Relaxed structures: P-4m2 AlInP2(001) [zincblende (100)] on F-43m GaAs(100)

2 cells of AlInP2(001) on 2 of GaAs(100), with [110] along [001]; the film is strained by −0.1% and −0.1% in the plane and +0.1% along its normal. The learned potential PET-MAD placed the film on the substrate, for up to three pairs of terminations. DFT then relaxed up to 6 Å on each side of the interface, with the rest of the substrate held and the rest of the film rigid, and the same atoms of each slab alone.

The interface (8 Al, 16 As, 16 Ga, 8 In and 16 P atoms), relaxed in r2SCAN+rVV10:
64
Lattice="3.9949 3.9949 0 -3.9949 3.9949 0 0 0 56" pbc="T T F"
Ga -3.994 3.994 6.514
As -0.006 2.286 6.609
As -0.003 5.702 6.609
Ga 1.994 1.995 8.117
Ga 1.993 5.991 8.116
As -2 3.992 9.564
As 1.999 3.991 9.563
Ga 0 0 10.972
Ga 0 3.995 10.972
As 0 1.998 12.384
As 0 5.992 12.384
Ga -1.998 1.998 13.796
Ga 1.998 1.998 13.796
As -1.998 3.995 15.209
As 1.997 3.995 15.209
Ga 0 0 16.621
Ga 0 3.995 16.621
As 0 1.998 18.034
As 0 5.992 18.034
Ga -1.998 1.998 19.446
Ga 1.998 1.998 19.446
As -1.998 3.995 20.858
As 1.997 3.995 20.858
Ga -0.001 0.004 22.26
Ga -0.001 3.999 22.281
As -0.001 1.984 23.679
As 0 6.013 23.679
Ga -1.998 2.003 25.092
Ga 1.996 2.004 25.091
As -1.906 4 26.493
As 1.906 4 26.493
In -0.001 0.007 28.007
Ga 0 4.003 28.012
P -0.004 2.102 29.436
P -0.005 5.901 29.435
Al -2.002 2.006 30.73
Al 1.992 2.005 30.731
P -2.025 4.002 32.02
P 2.012 4.002 32.02
In -0.007 0.007 33.583
In -0.008 4.003 33.556
P -0.007 2.004 35.116
P -0.007 5.999 35.116
Al -2.004 2.004 36.412
Al 1.991 2.004 36.412
P -2.004 4.002 37.708
P 1.991 4.002 37.708
In -0.007 0.007 39.26
In -0.007 4.002 39.26
P -0.007 2.004 40.812
P -0.007 5.999 40.812
Al -2.004 2.004 42.108
Al 1.991 2.004 42.108
P -2.004 4.002 43.404
P 1.991 4.002 43.404
In -0.007 0.007 44.956
In -0.007 4.002 44.956
P -0.003 2.022 46.501
P -0.003 5.981 46.501
Al -2.002 2.008 47.82
Al 1.996 2.011 47.82
P -2.352 4.008 49.175
P 2.349 4.008 49.182
In -0.002 3.993 49.486

The strained slab of P-4m2 AlInP2(001) [zincblende (100)] alone (8 Al, 8 In and 16 P atoms), relaxed in r2SCAN+rVV10:
32
Lattice="3.9949 3.9949 0 -3.9949 3.9949 0 0 0 33.6" pbc="T T F"
In -0.007 0.008 6.525
P -0.008 2.354 6.876
P -0.007 5.651 6.876
Al -2.005 2.005 8.241
Al 1.99 2.005 8.24
P -2.02 4.002 9.556
P 2.007 4.002 9.556
In -0.007 0.007 11.117
In -0.007 4.002 11.096
P -0.007 2.004 12.658
P -0.007 5.999 12.658
Al -2.004 2.004 13.954
Al 1.991 2.004 13.954
P -2.004 4.002 15.25
P 1.991 4.002 15.25
In -0.007 0.007 16.801
In -0.007 4.002 16.801
P -0.007 2.004 18.353
P -0.007 5.999 18.353
Al -2.004 2.004 19.649
Al 1.991 2.004 19.649
P -2.004 4.002 20.945
P 1.991 4.002 20.945
In -0.007 0.007 22.497
In -0.007 4.002 22.497
P -0.003 2.022 24.043
P -0.003 5.981 24.042
Al -2.002 2.008 25.361
Al 1.996 2.011 25.361
P -2.352 4.008 26.717
P 2.349 4.008 26.723
In -0.002 3.993 27.027

The interface (8 Al, 16 As, 16 Ga, 8 In and 16 P atoms), relaxed in r2SCAN+rVV10:
64
Lattice="3.9949 3.9949 0 -3.9949 3.9949 0 0 0 57.6" pbc="T T F"
As 0.002 5.972 6.54
Ga -1.498 5.989 8.325
Ga 1.494 5.989 8.332
As -1.999 3.994 9.651
As 1.998 3.991 9.653
Ga 0 0.022 11.085
Ga -0.001 3.974 11.084
As 0 1.998 12.499
As 0 5.992 12.499
Ga -1.998 1.998 13.912
Ga 1.998 1.998 13.912
As -1.998 3.995 15.324
As 1.997 3.995 15.324
Ga 0 0 16.737
Ga 0 3.995 16.737
As 0 1.998 18.149
As 0 5.992 18.149
Ga -1.998 1.998 19.561
Ga 1.998 1.998 19.561
As -1.998 3.995 20.974
As 1.997 3.995 20.974
Ga 0 0 22.386
Ga 0 3.995 22.386
As -0.003 1.998 23.818
As -0.003 5.993 23.78
Ga -1.974 5.995 25.208
Ga 1.968 5.994 25.208
As -2.002 3.997 26.631
As 1.992 3.997 26.631
Ga -0.005 4.008 28.047
Ga 3.99 3.994 28.047
As -0.008 2.002 29.572
In -0.008 5.998 29.572
P -1.883 1.998 31.024
P 1.866 1.999 31.023
Al -2.006 3.996 32.317
Al 1.99 3.995 32.318
P -0.009 4.036 33.606
P -0.008 7.947 33.607
In -0.01 1.996 35.142
In -0.01 5.991 35.194
P 1.988 1.995 36.716
P 1.988 5.99 36.716
Al -2.007 3.992 38.012
Al 1.988 3.992 38.012
P -0.009 3.992 39.308
P 3.986 3.992 39.308
In -0.009 1.995 40.86
In -0.009 5.99 40.86
P 1.988 1.995 42.411
P 1.988 5.99 42.411
Al -2.007 3.992 43.708
Al 1.988 3.992 43.708
P -0.009 3.992 45.004
P 3.986 3.992 45.004
In -0.009 1.995 46.555
In -0.009 5.99 46.555
P -1.989 1.998 48.101
P 1.97 1.998 48.101
Al -2.001 3.997 49.42
Al 1.991 3.995 49.42
P -0.004 4.35 50.782
P -0.003 7.639 50.775
In -0.018 1.999 51.086
